Relaxed structures from a DFT study of an N dangling bond (backed by two Ga and one Al) near the interface of Si3N4 on the polar faces of Al0.25Ga0.75N

They can include metastable forms and reference structures, such as a clean host or a free molecule. Learned potentials proposed many of the starting structures, and made any amorphous part.

A reaction's end (Al20Ga55H22N146Si50, charge +1), relaxed in HSE06:
293
Lattice="11.4786 0 0 -0.4415 11.4701 0 -0.3003 -0.2072 23.7841" pbc="T T T"
H 7.272 10.298 0.009
N 10.186 1.189 0.454
N 0.039 6.629 0.532
N 9.171 4.404 0.673
N 6.973 1.983 0.785
N 3.824 2.713 0.828
N 0.743 3.517 0.828
N 6.087 5.027 0.757
N 2.119 8.896 0.836
N 10.56 9.677 0.82
N 4.299 11.073 0.764
N 1.633 0.409 0.937
N 3.098 5.802 0.95
N 8.304 7.369 0.912
N 5.241 8.043 0.906
N 7.464 10.421 0.992
Ga 8.823 2.51 1.245
Al 0.409 1.671 1.345
Ga 10.141 7.854 1.333
Al 9.251 10.955 1.318
Ga 6.503 0.2 1.446
Ga 3.35 0.889 1.436
Ga 5.617 3.25 1.425
Ga 10.959 4.88 1.391
Ga 7.834 5.576 1.443
Ga 1.785 7.048 1.373
Al 0.835 10.184 1.417
Ga 2.562 4.099 1.456
Al 4.754 6.277 1.452
Ga 6.986 8.619 1.542
Ga 3.889 9.318 1.493
N 8.77 2.504 3.215
N 9.22 10.932 3.227
N 0.349 1.752 3.258
N 5.666 3.311 3.344
N 10.958 4.84 3.3
N 10.099 7.837 3.288
N 0.858 10.074 3.322
N 6.524 0.217 3.356
N 3.488 0.952 3.375
N 2.572 4.051 3.398
N 7.821 5.544 3.36
N 4.823 6.325 3.367
N 1.73 7.109 3.365
N 6.944 8.613 3.444
N 3.895 9.321 3.414
Ga 1.678 0.441 3.92
Ga 10.094 1.233 3.936
Ga 9.198 4.286 3.945
Al 3.036 5.827 3.924
Ga 10.546 9.641 3.932
Ga 6.994 2.01 3.957
Ga 3.89 2.749 3.994
Ga 0.798 3.515 3.964
Al 6.087 5.059 3.977
Ga -0.037 6.604 3.993
Ga 8.329 7.341 3.98
Al 5.212 8.076 4.015
Al 2.134 8.85 3.998
Ga 7.453 10.428 3.974
Ga 4.332 11.14 4.039
N 2.996 5.839 5.844
N 1.691 0.458 5.886
N 10.091 1.225 5.881
N 6.985 1.955 5.901
N 3.894 2.747 5.925
N 0.772 3.539 5.912
N 9.248 4.291 5.887
N 6.103 5.036 5.854
N -0.035 6.554 5.937
N 8.332 7.356 5.909
N 5.19 8.125 5.889
N 2.161 8.849 5.894
N 10.531 9.648 5.877
N 7.417 10.453 5.915
N 4.367 11.127 5.979
Al 6.544 0.206 6.541
Ga 8.763 2.495 6.52
Ga 5.663 3.258 6.543
Ga 2.565 4.049 6.525
Al 10.98 4.797 6.522
Ga 7.871 5.553 6.498
Ga 4.77 6.316 6.519
Al 1.719 7.09 6.492
Ga 10.11 7.87 6.536
Ga 6.972 8.639 6.508
Al 3.892 9.359 6.526
Ga 9.208 10.913 6.544
Ga 3.449 0.961 6.568
Ga 0.381 1.734 6.557
Ga 0.828 10.142 6.55
N 6.535 0.212 8.436
N 10.989 4.785 8.414
N 7.826 5.548 8.429
N 1.725 7.09 8.379
N 6.945 8.623 8.447
N 3.921 9.325 8.411
N 3.422 0.997 8.523
N 0.414 1.696 8.522
N 8.756 2.497 8.453
N 5.63 3.279 8.491
N 2.609 4.003 8.479
N 4.826 6.311 8.472
N 10.104 7.906 8.472
N 0.844 10.187 8.517
N 9.209 10.911 8.49
Ga 9.198 4.307 9.032
Ga -0.04 6.598 9.027
Ga 8.312 7.355 9.018
Al 5.221 8.086 9.031
Ga 10.087 1.231 9.112
Ga 6.98 1.995 9.097
Al 3.895 2.754 9.107
Ga 0.841 3.511 9.132
Al 6.106 5.03 9.054
Ga 3.02 5.811 9.093
Ga 2.152 8.852 9.111
Ga 7.426 10.404 9.089
Ga 4.308 11.129 9.069
Al 1.715 0.449 9.168
Ga 10.557 9.689 9.192
N 6.127 4.996 10.945
N -0.019 6.637 10.948
N 8.341 7.376 10.924
N 5.211 8.081 10.916
N 3.902 2.761 11.003
N 9.195 4.309 10.952
N 2.964 5.838 11.037
N 7.43 10.407 11.049
N 4.265 11.043 11.006
N 1.685 0.448 11.088
N 10.068 1.291 11.051
N 7.037 1.977 11.063
N 0.819 3.493 11.126
N 2.177 8.802 11.075
N 10.556 9.75 11.208
Ga 10.968 4.861 11.528
Ga 6.464 0.164 11.595
Al 0.353 1.705 11.648
Al 8.786 2.575 11.579
Ga 5.668 3.225 11.63
Ga 7.86 5.615 11.584
Ga 4.782 6.268 11.558
Ga 10.097 7.895 11.604
Ga 6.982 8.591 11.566
Al 3.925 9.26 11.602
Ga 3.474 0.962 11.707
Al 1.668 7.068 11.676
Ga 2.604 4.054 11.783
Ga 9.131 11.023 11.756
Ga 0.942 10.113 11.864
H 0.237 1.507 13.227
H 3.706 1.118 13.289
N 6.099 0.025 13.428
N 8.944 2.943 13.384
N 10.797 5.195 13.454
N 8.077 5.764 13.497
N 5.011 6.1 13.454
N 1.389 7.153 13.549
N 9.988 7.808 13.496
N 6.977 8.273 13.453
N 4.056 8.683 13.555
N 5.574 3.137 13.734
N 2.951 4.277 13.66
N 9.023 0.004 13.808
N 1.575 9.83 13.811
H 6.545 3.393 13.944
H -0.016 4.532 13.876
Si 9.153 4.563 13.93
H 4.261 9.617 13.944
Si 8.393 7.405 14.007
Si 5.487 7.61 14.041
Si -0.217 6.837 14.114
Si 4.551 4.651 14.215
H 0.454 2.653 14.308
Si 2.381 8.344 14.312
H 9.321 10.982 14.359
Si 5.618 1.355 14.456
Si 6.96 11.194 14.489
Si 8.846 1.726 14.568
N 0.559 3.39 15.014
Si 2.178 3.907 15.127
Si 0.905 10.608 15.105
N 7.268 1.389 15.156
N 1.537 0.81 15.378
N 10.68 10.659 15.525
N 9.206 4.317 15.598
N 3.376 2.75 15.713
N 8.462 7.852 15.715
N 4.667 0.483 15.773
N 10.104 1.841 15.77
N 5.687 7.655 15.753
N 6.59 10.181 15.789
N 4.704 4.843 15.948
N -0.388 6.787 15.869
Si 10.62 3.463 16.026
N 2.808 8.048 16.007
Si -0.087 0.815 16.127
Si 3.032 1.188 16.143
H 9.04 5.109 16.202
N 1.946 5.254 16.259
Si 7.033 8.589 16.287
Si 9.805 7.583 16.746
Si 4.373 7.936 16.744
N 1.287 10.028 16.745
Si 4.539 3.355 16.842
Si 5.269 10.869 16.77
H 6.42 2.067 16.93
Si 0.49 5.754 17.006
Si 3.441 5.402 17.053
Si -0.363 10.204 17.142
Si 2.51 9.167 17.439
N 4.243 9.582 17.378
N 11.065 4.219 17.471
N 5.698 2.376 17.588
H 6.804 6.064 17.717
N 2.599 1.363 17.791
N 10.304 8.918 17.784
N -0.136 0.321 17.853
N 6.842 0.126 18.028
N 9.401 6.44 17.95
N 4.056 6.709 17.953
N 7.081 8.772 18.006
N 3.507 4.018 18.067
H 2.022 0.635 18.182
H 8.79 2.143 18.432
N 0.605 6.749 18.445
Si 7.932 6.008 18.661
Si 7.37 10.366 18.72
Si 2.682 2.741 18.791
Si 10.063 3.9 18.905
Si 5.903 1.283 18.998
N 9.645 2.215 18.978
N 8.356 4.441 19.207
Si 10.569 6.522 19.231
N 2.111 8.853 19.183
Si 10.37 0.692 19.259
N 8.979 10.682 19.336
Si 10.109 9.308 19.477
Si 6.503 8.136 19.567
Si 4.272 6.285 19.666
N 4.986 -0.06 19.814
N 1.314 3.044 19.825
Si 1.605 7.274 19.784
N 10.931 4.985 19.938
N 3.824 2.3 19.979
N 5.432 4.903 20.041
N 2.567 5.871 20.131
N 7.498 6.876 20.116
N 4.897 7.932 20.122
N 6.414 2.469 20.247
N 9.898 7.789 20.173
N 6.641 9.768 20.169
Si 7.107 4.058 20.291
N 2.146 0.328 20.365
N -0.027 9.902 20.431
Si 1.714 10.07 20.415
Si 1.13 4.67 20.462
Si 4.902 3.365 20.617
Si 4.782 9.741 20.643
Si 3.778 0.737 20.651
Si 1.135 1.612 20.893
N 10.995 0.958 20.985
H -0.386 10.71 20.951
Si 8.693 7.401 21.323
H 0.148 8.229 21.348
N 0.696 7.371 21.402
H 7.654 0.939 21.533
N 3.136 9.891 21.516
Si 7.254 10.107 21.767
N 8.357 0.325 21.959
N 7.344 4.311 22.043
N 0.774 4.834 22.18
N 9.54 6.043 22.218
N 8.205 8.773 22.189
N 4.086 0.947 22.336
Si 9.808 1.27 22.345
N 4.521 3.634 22.278
N 5.526 10.149 22.254
N 1.669 2.302 22.392
N 10.102 3.043 22.379
H 5.463 6.159 22.393
Si -0.167 6.245 22.487
Si 8.96 4.419 22.68
Si 5.758 4.767 22.78
Si 4.039 10.817 22.791
Si 3.409 2.413 22.887
Si 0.368 3.355 22.887
H 6.595 1.736 23.552
H 1.886 8.673 23.6
H 10.209 9.449 23.582
H 7.953 7.325 23.687
H 4.969 7.888 23.671

A reaction's end (Al20Ga55H22N146Si50, charge +1), relaxed in HSE06:
293
Lattice="11.4786 0 0 -0.4415 11.4701 0 -0.3003 -0.2072 23.7841" pbc="T T T"
N 10.197 1.208 0.502
N 0.042 6.621 0.524
N 7.52 10.415 0.635
N 9.168 4.393 0.683
N 6.991 1.981 0.765
N 3.824 2.713 0.841
N 0.754 3.519 0.837
N 6.087 5.015 0.768
N 2.123 8.894 0.832
N 10.579 9.671 0.805
N 4.278 11.08 0.789
N 1.639 0.415 0.943
N 3.107 5.804 0.943
N 8.324 7.348 0.92
N 5.245 8.042 0.884
Ga 6.57 0.141 1.326
Ga 8.832 2.512 1.267
Ga 10.147 7.851 1.326
Al 9.239 10.938 1.263
Al 0.418 1.674 1.369
Ga 5.625 3.228 1.431
Ga 10.961 4.878 1.394
Ga 7.839 5.579 1.448
Ga 1.79 7.046 1.365
Ga 7.02 8.673 1.419
Al 0.843 10.186 1.416
Ga 3.354 0.888 1.462
Ga 2.568 4.106 1.465
Al 4.761 6.283 1.453
Ga 3.896 9.311 1.491
N 8.777 2.504 3.224
N 9.217 10.924 3.182
N 6.551 0.196 3.268
N 0.36 1.751 3.273
N 5.674 3.3 3.344
N 10.963 4.838 3.302
N 10.112 7.836 3.282
N 0.865 10.075 3.32
N 3.495 0.953 3.391
N 2.579 4.053 3.404
N 7.825 5.54 3.362
N 4.832 6.321 3.363
N 1.736 7.106 3.359
N 6.953 8.632 3.357
N 3.9 9.315 3.408
Ga 1.687 0.437 3.929
Ga 10.098 1.221 3.922
Ga 7 1.985 3.93
Ga 9.202 4.286 3.948
Al 3.044 5.83 3.925
Ga 8.326 7.354 3.941
Ga 10.548 9.641 3.914
Ga 7.46 10.421 3.94
Ga 3.897 2.749 3.999
Ga 0.804 3.517 3.97
Al 6.094 5.053 3.974
Ga -0.03 6.604 3.991
Al 5.234 8.081 3.982
Al 2.14 8.848 3.993
Ga 4.36 11.136 4.004
N 6.109 5.031 5.85
N 3.003 5.839 5.844
N 1.698 0.454 5.891
N 10.097 1.219 5.87
N 6.99 1.943 5.881
N 3.9 2.746 5.928
N 0.779 3.538 5.917
N 9.254 4.289 5.888
N -0.029 6.553 5.935
N 8.333 7.359 5.881
N 5.206 8.124 5.864
N 2.169 8.846 5.889
N 10.536 9.649 5.863
N 7.424 10.45 5.888
N 4.383 11.125 5.954
Al 6.553 0.2 6.528
Ga 8.766 2.489 6.508
Ga 5.673 3.251 6.535
Ga 2.573 4.048 6.526
Al 10.986 4.796 6.521
Ga 7.877 5.557 6.486
Ga 4.78 6.318 6.508
Al 1.725 7.089 6.49
Ga 10.111 7.869 6.52
Ga 6.981 8.639 6.495
Al 3.905 9.358 6.506
Ga 0.833 10.137 6.545
Ga 9.211 10.909 6.532
Ga 3.462 0.954 6.558
Ga 0.386 1.731 6.553
N 6.543 0.208 8.426
N 8.76 2.494 8.444
N 10.994 4.784 8.414
N 7.832 5.548 8.42
N 1.73 7.088 8.377
N 6.951 8.621 8.436
N 3.93 9.323 8.398
N 3.431 0.991 8.517
N 0.419 1.694 8.519
N 5.638 3.276 8.485
N 2.616 4.001 8.48
N 4.832 6.31 8.465
N 10.107 7.904 8.46
N 0.849 10.182 8.512
N 9.213 10.908 8.481
Ga 9.201 4.304 9.025
Al 6.112 5.028 9.047
Ga -0.037 6.598 9.022
Ga 8.318 7.354 9.012
Al 5.228 8.084 9.024
Ga 10.091 1.228 9.105
Ga 6.986 1.99 9.092
Al 3.902 2.75 9.102
Ga 0.846 3.509 9.13
Ga 3.027 5.809 9.091
Ga 2.161 8.851 9.104
Ga 7.431 10.401 9.084
Ga 4.317 11.124 9.064
Al 1.721 0.446 9.161
Ga 10.562 9.685 9.184
N 9.198 4.306 10.949
N 6.132 4.994 10.942
N -0.016 6.636 10.945
N 8.346 7.375 10.919
N 5.216 8.078 10.912
N 10.071 1.288 11.047
N 3.907 2.758 11.001
N 2.97 5.835 11.037
N 7.434 10.404 11.045
N 4.272 11.039 11.004
N 1.69 0.445 11.082
N 7.042 1.972 11.06
N 0.824 3.491 11.125
N 2.183 8.8 11.072
N 10.56 9.747 11.203
Ga 10.971 4.86 11.524
Ga 6.47 0.159 11.598
Al 0.358 1.701 11.642
Al 8.79 2.572 11.576
Ga 5.673 3.222 11.626
Ga 7.865 5.615 11.582
Ga 4.788 6.266 11.561
Ga 10.1 7.893 11.604
Ga 6.987 8.587 11.565
Al 3.931 9.256 11.6
Ga 3.478 0.958 11.705
Al 1.672 7.066 11.673
Ga 2.609 4.051 11.783
Ga 9.135 11.02 11.751
Ga 0.946 10.111 11.86
H 0.241 1.503 13.222
H 3.702 1.108 13.286
N 6.108 0.023 13.436
N 8.944 2.939 13.384
N 10.8 5.194 13.454
N 8.081 5.765 13.496
N 5.017 6.098 13.46
N 1.392 7.148 13.548
N 9.99 7.809 13.498
N 6.98 8.273 13.453
N 4.059 8.68 13.556
N 5.58 3.133 13.739
N 2.957 4.272 13.666
N 9.025 -0.002 13.811
N 1.574 9.824 13.815
H 6.551 3.391 13.943
H -0.012 4.53 13.872
Si 9.155 4.56 13.927
H 4.263 9.614 13.943
Si 8.395 7.408 14.012
Si 5.493 7.61 14.048
Si -0.215 6.837 14.115
Si 4.557 4.647 14.218
H 0.459 2.648 14.307
Si 2.383 8.339 14.312
H 9.325 10.977 14.361
Si 5.634 1.353 14.466
Si 6.965 11.182 14.501
Si 8.849 1.719 14.567
N 0.564 3.384 15.015
Si 2.18 3.905 15.131
Si 0.901 10.596 15.111
N 7.276 1.384 15.17
N 1.537 0.799 15.381
N 10.678 10.65 15.537
N 9.209 4.316 15.596
N 3.379 2.744 15.723
N 8.464 7.853 15.723
N 4.679 0.487 15.786
N 10.107 1.838 15.768
N 5.693 7.653 15.763
N 6.593 10.17 15.802
N -0.384 6.796 15.873
Si 10.622 3.459 16.022
N 4.705 4.837 15.956
N 2.808 8.041 16.008
Si -0.088 0.808 16.129
Si 3.035 1.178 16.139
H 9.056 5.117 16.191
N 1.94 5.248 16.269
Si 7.039 8.583 16.324
Si 4.374 7.933 16.747
Si 9.812 7.597 16.752
N 1.281 10.018 16.752
Si 5.273 10.853 16.776
Si 4.54 3.351 16.85
H 6.447 2.094 16.993
Si 0.481 5.755 17.015
Si 3.436 5.397 17.058
Si -0.366 10.202 17.158
Si 2.506 9.157 17.445
N 4.236 9.576 17.383
N 11.059 4.216 17.47
N 5.706 2.391 17.636
H 6.814 6.056 17.658
N 2.609 1.345 17.79
N 10.29 8.928 17.809
N -0.136 0.323 17.858
N 9.413 6.449 17.952
N 4.048 6.705 17.954
N 7.085 8.74 18.045
N 6.816 0.098 18.055
N 3.508 4.012 18.076
H 2.022 0.624 18.179
H 8.793 2.135 18.398
N 0.587 6.748 18.457
Si 7.932 6.021 18.613
Si 2.698 2.722 18.79
Si 7.307 10.327 18.825
Si 10.043 3.902 18.896
Si 5.835 1.228 18.982
N 9.629 2.215 18.972
N 8.332 4.445 19.174
N 2.097 8.848 19.184
Si 10.367 0.699 19.256
Si 10.553 6.531 19.259
N 8.95 10.703 19.37
Si 10.073 9.313 19.504
Si 6.492 8.121 19.635
Si 4.245 6.306 19.666
N 1.356 3.041 19.84
Si 1.592 7.273 19.786
N 5.005 -0.073 19.869
N 3.901 2.253 19.929
N 10.92 4.973 19.935
N 5.416 4.88 20.02
N 2.554 5.865 20.129
N 7.467 6.787 20.115
N 9.836 7.794 20.203
N 4.878 7.883 20.171
N 6.45 2.481 20.285
Si 7.088 4.227 20.301
N 6.62 9.712 20.26
N 2.137 0.332 20.354
N -0.043 9.898 20.443
Si 1.703 10.066 20.417
Si 1.125 4.665 20.459
Si 4.853 3.392 20.637
Si 3.768 0.702 20.677
Si 4.868 9.73 20.71
Si 1.124 1.609 20.894
N 10.989 0.971 20.978
H -0.395 10.714 20.958
H 8.634 -0.07 21.059
H 6.834 1.992 21.092
H 0.125 8.216 21.344
Si 8.643 7.334 21.357
N 0.668 7.354 21.387
N 3.108 9.908 21.515
N 8.533 0.119 22.06
N 7.331 4.3 22.052
N 0.777 4.821 22.176
N 9.543 5.985 22.208
N 4.502 3.626 22.285
N 8.068 8.557 22.331
N 4.076 0.945 22.352
Si 9.835 1.225 22.424
N 1.663 2.289 22.398
N 10.111 3.017 22.407
H 5.444 6.137 22.381
N 5.443 10.092 22.357
Si -0.175 6.223 22.485
Si 7.201 10.014 22.551
Si 8.969 4.385 22.696
Si 5.745 4.762 22.809
Si 3.968 10.793 22.825
Si 3.386 2.395 22.912
Si 0.367 3.348 22.897
H 6.63 1.768 23.532
H 4.929 7.888 23.649
H 1.888 8.674 23.596
H 10.259 9.433 23.567
H 7.993 7.345 23.686

A reaction's end (Al20Ga55H22N146Si50, charge +1), relaxed in HSE06 under constraints:
293
Lattice="11.4786 0 0 -0.4415 11.4701 0 -0.3003 -0.2072 23.7841" pbc="T T T"
N 10.197 1.225 0.51
N 0.04 6.631 0.521
N 7.518 10.431 0.633
N 9.17 4.407 0.683
N 3.822 2.723 0.837
N 0.754 3.528 0.837
N 6.088 5.025 0.764
N 2.12 8.904 0.835
N 10.575 9.682 0.799
N 4.281 11.086 0.789
N 1.635 0.425 0.947
N 7 1.996 0.903
N 3.104 5.814 0.944
N 8.319 7.362 0.91
N 5.242 8.051 0.883
Ga 6.569 0.194 1.325
Ga 8.8 2.52 1.266
Ga 10.15 7.859 1.323
Al 9.242 10.961 1.264
Al 0.415 1.687 1.374
Ga 5.642 3.222 1.421
Ga 10.957 4.881 1.394
Ga 7.833 5.577 1.45
Al 4.764 6.284 1.448
Ga 1.79 7.055 1.367
Ga 7.009 8.685 1.422
Al 0.843 10.197 1.422
Ga 3.354 0.903 1.456
Ga 2.571 4.112 1.463
Ga 3.895 9.322 1.493
N 8.793 2.519 3.248
N 9.217 10.933 3.182
N 6.548 0.189 3.287
N 0.363 1.759 3.278
N 10.964 4.85 3.303
N 10.108 7.845 3.276
N 0.864 10.082 3.323
N 3.496 0.961 3.389
N 5.662 3.319 3.357
N 2.576 4.062 3.404
N 7.825 5.55 3.364
N 4.831 6.332 3.362
N 1.734 7.115 3.36
N 6.955 8.638 3.355
N 3.897 9.322 3.41
Ga 1.69 0.447 3.929
Ga 10.1 1.231 3.927
Ga 6.999 1.997 3.907
Al 3.044 5.838 3.922
Ga 8.325 7.361 3.942
Ga 10.546 9.65 3.913
Ga 7.461 10.428 3.943
Ga 3.896 2.759 3.998
Ga 0.804 3.527 3.971
Ga 9.204 4.297 3.954
Al 6.09 5.062 3.975
Ga -0.031 6.612 3.989
Al 5.232 8.089 3.981
Al 2.14 8.855 3.994
Ga 4.358 11.143 4.007
N 3.003 5.847 5.844
N 1.699 0.461 5.892
N 10.099 1.224 5.877
N 6.989 1.95 5.876
N 3.898 2.753 5.931
N 0.778 3.547 5.919
N 9.254 4.3 5.896
N 6.109 5.042 5.854
N -0.03 6.561 5.935
N 8.333 7.367 5.882
N 5.206 8.132 5.864
N 2.168 8.853 5.891
N 10.536 9.655 5.864
N 7.426 10.455 5.892
N 4.381 11.132 5.958
Al 6.554 0.21 6.523
Ga 8.763 2.496 6.502
Ga 5.674 3.257 6.528
Ga 2.572 4.056 6.525
Al 10.986 4.804 6.523
Ga 7.876 5.565 6.487
Ga 4.779 6.326 6.507
Al 1.725 7.096 6.489
Ga 10.111 7.877 6.52
Ga 6.98 8.646 6.496
Al 3.905 9.365 6.507
Ga 0.833 10.145 6.543
Ga 9.212 10.916 6.534
Ga 3.462 0.962 6.558
Ga 0.387 1.738 6.553
N 6.543 0.214 8.425
N 8.76 2.5 8.443
N 10.994 4.791 8.416
N 7.832 5.556 8.423
N 1.73 7.094 8.378
N 6.951 8.627 8.438
N 3.93 9.329 8.4
N 3.431 0.998 8.519
N 0.42 1.7 8.522
N 5.638 3.282 8.484
N 2.616 4.008 8.482
N 4.831 6.317 8.466
N 10.107 7.91 8.462
N 0.849 10.189 8.514
N 9.213 10.914 8.484
Ga 9.201 4.31 9.023
Al 6.111 5.034 9.045
Ga -0.037 6.604 9.022
Ga 8.318 7.36 9.013
Al 5.228 8.09 9.024
Ga 10.091 1.235 9.103
Ga 6.985 1.996 9.088
Al 3.903 2.757 9.099
Ga 0.847 3.516 9.128
Ga 3.027 5.816 9.089
Ga 2.16 8.857 9.102
Ga 7.431 10.408 9.082
Ga 4.318 11.131 9.061
Al 1.722 0.452 9.16
Ga 10.562 9.691 9.183
N 9.197 4.311 10.949
N 6.132 5 10.941
N -0.016 6.642 10.947
N 8.346 7.38 10.922
N 5.217 8.083 10.914
N 10.072 1.294 11.047
N 3.907 2.764 11.001
N 2.97 5.841 11.038
N 7.434 10.409 11.046
N 4.272 11.044 11.004
N 1.691 0.451 11.085
N 7.041 1.976 11.059
N 0.824 3.497 11.126
N 2.183 8.805 11.073
N 10.56 9.752 11.204
Ga 10.971 4.865 11.521
Ga 6.47 0.164 11.596
Al 0.358 1.708 11.642
Al 8.79 2.576 11.574
Ga 5.674 3.227 11.62
Ga 7.865 5.619 11.579
Ga 4.788 6.27 11.559
Ga 10.1 7.899 11.603
Ga 6.987 8.593 11.565
Al 3.931 9.261 11.597
Ga 3.48 0.964 11.702
Al 1.672 7.07 11.673
Ga 9.135 11.025 11.746
Ga 2.609 4.057 11.78
Ga 0.946 10.116 11.856
H 0.241 1.511 13.223
H 3.715 1.117 13.286
N 6.107 0.024 13.436
N 8.943 2.942 13.383
N 10.799 5.197 13.453
N 8.081 5.767 13.497
N 5.018 6.101 13.461
N 9.99 7.812 13.499
N 6.981 8.278 13.456
N 1.393 7.15 13.55
N 4.059 8.682 13.558
N 5.581 3.136 13.737
N 2.958 4.279 13.665
N 9.023 0.002 13.812
N 1.577 9.826 13.816
H 6.553 3.394 13.942
H -0.013 4.533 13.87
Si 9.155 4.563 13.926
H 4.264 9.617 13.943
Si 8.395 7.41 14.011
Si 5.493 7.613 14.047
Si -0.216 6.838 14.115
Si 4.56 4.649 14.215
H 0.461 2.652 14.306
Si 2.385 8.342 14.31
H 9.323 10.979 14.359
Si 5.63 1.357 14.46
Si 6.964 11.187 14.502
Si 8.849 1.722 14.566
N 0.564 3.388 15.014
Si 2.18 3.907 15.128
Si 0.9 10.594 15.111
N 7.274 1.387 15.17
N 1.533 0.797 15.38
N 10.676 10.646 15.535
N 9.21 4.316 15.595
N 3.374 2.741 15.714
N 8.464 7.855 15.723
N 4.679 0.489 15.792
N 10.108 1.838 15.767
N 5.692 7.656 15.762
N 6.594 10.177 15.808
N -0.384 6.794 15.874
Si 10.623 3.46 16.022
N 4.709 4.829 15.955
N 2.811 8.042 16.011
Si -0.092 0.804 16.13
Si 3.027 1.178 16.142
H 9.055 5.114 16.192
N 1.948 5.247 16.279
Si 7.039 8.587 16.316
Si 4.536 3.339 16.841
Si 9.807 7.589 16.754
Si 4.376 7.93 16.751
N 1.281 10.014 16.751
Si 5.278 10.86 16.788
H 6.45 2.072 16.982
Si 0.482 5.754 17.017
Si 3.449 5.394 17.062
Si -0.367 10.197 17.155
Si 2.504 9.155 17.449
N 4.237 9.577 17.384
N 11.062 4.219 17.468
N 5.682 2.337 17.61
H 6.807 6.032 17.656
N 2.598 1.354 17.788
N 10.291 8.921 17.808
N -0.139 0.314 17.857
N 9.401 6.444 17.955
N 4.056 6.704 17.958
N 7.083 8.745 18.041
N 6.832 0.093 18.073
N 3.519 4.004 18.075
H 2.032 0.622 18.189
H 8.789 2.132 18.416
N 0.581 6.75 18.456
Si 7.922 5.989 18.615
Si 2.684 2.725 18.796
Si 7.333 10.328 18.82
Si 10.05 3.897 18.897
Si 5.881 1.241 19.025
N 9.642 2.212 18.962
N 8.34 4.426 19.178
N 2.1 8.843 19.185
Si 10.378 0.702 19.26
Si 10.547 6.529 19.255
N 8.963 10.695 19.375
Si 10.087 9.307 19.503
Si 6.488 8.105 19.617
Si 4.249 6.285 19.674
N 1.324 3.044 19.822
Si 1.591 7.268 19.787
N 5.005 -0.066 19.872
N 10.914 4.978 19.936
N 3.838 2.268 19.968
N 5.413 4.891 20.028
N 2.548 5.858 20.122
N 7.467 6.793 20.095
N 6.4 2.503 20.211
N 9.836 7.793 20.205
N 4.878 7.884 20.168
N 6.615 9.696 20.245
N 2.131 0.321 20.343
Si 7.097 4.118 20.297
N -0.039 9.89 20.45
Si 1.708 10.061 20.419
Si 1.118 4.663 20.462
Si 4.87 3.371 20.622
Si 3.757 0.71 20.674
Si 4.855 9.734 20.718
Si 1.127 1.611 20.891
N 10.997 0.969 20.974
H -0.387 10.716 20.951
H 8.396 11.21 21.09
Si 8.633 7.298 21.325
H 0.134 8.223 21.345
N 0.67 7.357 21.386
N 3.118 9.898 21.517
H 6.722 1.526 21.924
N 7.339 4.322 22.035
N 8.679 -0.02 22.074
N 0.767 4.826 22.176
N 9.536 5.999 22.209
N 7.973 8.556 22.243
N 4.507 3.626 22.275
N 5.455 10.127 22.344
N 4.02 0.935 22.353
Si 9.85 1.213 22.437
N 1.657 2.301 22.389
N 10.107 3.014 22.402
H 5.445 6.131 22.387
Si -0.175 6.231 22.488
Si 7.196 10.056 22.6
H 6.628 1.577 22.697
Si 8.958 4.377 22.695
Si 5.753 4.75 22.799
Si 3.967 10.813 22.829
Si 3.39 2.412 22.905
Si 0.362 3.35 22.897
H 4.924 7.885 23.647
H 1.886 8.684 23.599
H 10.291 9.468 23.562
H 7.964 7.269 23.677
